Relaxed surfaces of Ti6CN (P-31c)

Miller indices refer to the conventional cell with roughly a = 5.2 Å, c = 9.8 Å. A slab's termination, or an adsorbate's site, needn't be the most stable one. Unless it was free, the lattice is the bulk crystal's, which may come from another functional.

A (2-1-12) slab with C2Ti36 beyond the crystal's formula (C8N6Ti72), relaxed in r2SCAN:
86
Lattice="8.9681 0 0 0 11.0134 0 0 0 26.5814" pbc="T T F"
Ti 4.436 10.038 7.527
Ti 3.011 4.642 7.612
Ti 6.008 4.584 7.55
Ti 0.033 4.661 7.574
Ti 1.482 10.068 7.554
Ti 7.451 10.112 7.551
Ti 3.062 1.545 7.882
Ti 8.925 1.557 7.905
Ti 5.977 1.504 7.993
Ti 4.475 7.019 8.008
Ti 7.473 7.02 8.041
Ti 1.512 7.054 8.031
C 2.974 10.694 8.786
Ti 1.481 3.348 9.628
Ti 4.558 3.347 9.633
Ti 6.017 8.84 9.628
Ti 8.904 8.863 9.647
Ti 7.514 3.357 9.667
Ti 2.983 8.796 9.68
N 0.021 1.88 9.889
Ti 1.503 0.432 10.059
Ti 4.439 0.36 10.112
Ti 7.56 0.389 10.115
Ti 0.071 5.845 10.118
Ti 2.979 5.879 10.116
Ti 5.912 5.891 10.111
C 6.015 3.992 11.029
C 7.436 9.511 11.033
Ti 0.08 2.144 11.919
Ti 5.94 2.098 11.913
Ti 4.423 7.61 11.925
Ti 7.514 7.597 11.883
Ti 3.013 2.091 12
Ti 1.494 7.578 11.965
N 4.494 0.642 12.165
N 8.961 6.145 12.158
Ti 7.488 4.69 12.342
Ti 5.96 10.191 12.333
Ti 1.436 4.668 12.368
Ti 4.544 4.659 12.38
Ti 8.923 10.147 12.37
Ti 3.036 10.182 12.384
C 1.523 2.786 13.303
C 2.961 8.287 13.279
Ti 1.448 0.891 14.197
Ti 4.529 0.927 14.212
Ti 7.492 0.882 14.249
Ti 3.048 6.405 14.214
Ti 5.964 6.383 14.24
Ti 8.908 6.414 14.202
N 4.491 4.928 14.423
N 8.958 10.431 14.416
Ti 2.99 3.495 14.616
Ti 1.471 8.982 14.581
Ti 0.061 3.463 14.656
Ti 5.938 3.476 14.698
Ti 4.404 8.929 14.662
Ti 7.512 8.975 14.668
C 6.016 1.562 15.549
C 7.437 7.081 15.553
Ti 1.505 5.194 16.466
Ti 4.413 5.228 16.464
Ti 7.54 5.182 16.47
Ti 2.981 10.641 16.523
Ti 0.045 10.713 16.469
Ti 5.892 10.684 16.467
N 4.463 9.193 16.692
Ti 4.549 2.21 16.934
Ti 1.501 2.277 16.902
Ti 5.938 7.716 16.914
Ti 8.894 7.726 16.948
Ti 7.435 2.233 16.953
Ti 3.003 7.725 16.954
C 1.51 0.379 17.795
Ti 5.979 4.053 18.54
Ti 2.972 4.019 18.55
Ti 0.009 4.054 18.573
Ti 7.475 9.569 18.588
Ti 1.422 9.528 18.7
Ti 4.527 9.516 18.676
Ti 3.002 1.005 19.028
Ti 6.001 0.961 19.03
Ti 1.473 6.431 18.969
Ti 4.451 6.412 19.008
Ti 7.444 6.489 19.031
Ti 0.048 1.035 19.055

A (2-1-12) slab with C4Ti36 beyond the crystal's formula (C8N4Ti60), relaxed in r2SCAN:
72
Lattice="8.9681 0 0 0 11.0134 0 0 0 24.2965" pbc="T T F"
Ti 2.999 4.575 7.542
Ti 5.976 4.62 7.523
Ti 8.967 4.604 7.536
Ti 1.437 10.119 7.548
Ti 4.402 10.052 7.511
Ti 7.395 10.124 7.524
Ti 5.953 1.528 7.95
Ti 3.036 1.56 7.902
Ti 8.926 1.576 7.921
Ti 1.497 7.108 7.906
Ti 4.528 7.069 7.984
Ti 7.404 7.074 7.975
C 1.511 5.222 8.748
C 2.954 10.697 8.787
Ti 1.448 3.317 9.644
Ti 4.561 3.329 9.624
Ti 2.947 8.785 9.648
Ti 5.991 8.852 9.631
Ti 8.857 8.852 9.597
Ti 7.469 3.324 9.652
N 8.96 1.855 9.914
Ti 1.49 0.418 10.077
Ti 4.438 0.358 10.1
Ti 7.537 0.371 10.101
Ti 0.057 5.867 10.107
Ti 2.99 5.886 10.078
Ti 5.943 5.9 10.092
C 5.997 4.002 11.024
C 7.438 9.495 11.027
Ti 5.922 2.105 11.906
Ti 0.05 2.152 11.936
Ti 4.421 7.585 11.926
Ti 7.489 7.586 11.887
Ti 3.01 2.103 11.986
Ti 1.488 7.596 11.981
N 4.484 0.638 12.148
N 0 6.145 12.148
Ti 7.48 4.694 12.316
Ti 5.958 10.187 12.311
Ti 1.479 4.704 12.409
Ti 4.547 4.705 12.37
Ti 8.918 10.138 12.361
Ti 3.046 10.185 12.391
C 1.53 2.795 13.269
C 2.971 8.288 13.273
Ti 1.431 0.906 14.195
Ti 4.53 0.919 14.196
Ti 7.478 0.859 14.22
Ti 3.025 6.39 14.204
Ti 5.978 6.404 14.219
Ti 8.911 6.424 14.19
N 0.008 10.435 14.382
Ti 6.021 3.505 14.648
Ti 1.499 8.966 14.644
Ti 0.111 3.439 14.7
Ti 2.977 3.438 14.666
Ti 4.407 8.961 14.672
Ti 7.52 8.973 14.653
C 6.014 1.593 15.51
C 7.457 7.068 15.548
Ti 1.564 5.216 16.322
Ti 4.44 5.221 16.312
Ti 3.015 10.762 16.347
Ti 7.471 5.182 16.391
Ti 0.043 10.714 16.375
Ti 5.933 10.73 16.395
Ti 7.531 2.171 16.749
Ti 1.573 2.167 16.772
Ti 4.566 2.238 16.786
Ti 0.001 7.686 16.761
Ti 2.992 7.67 16.773
Ti 5.969 7.715 16.755
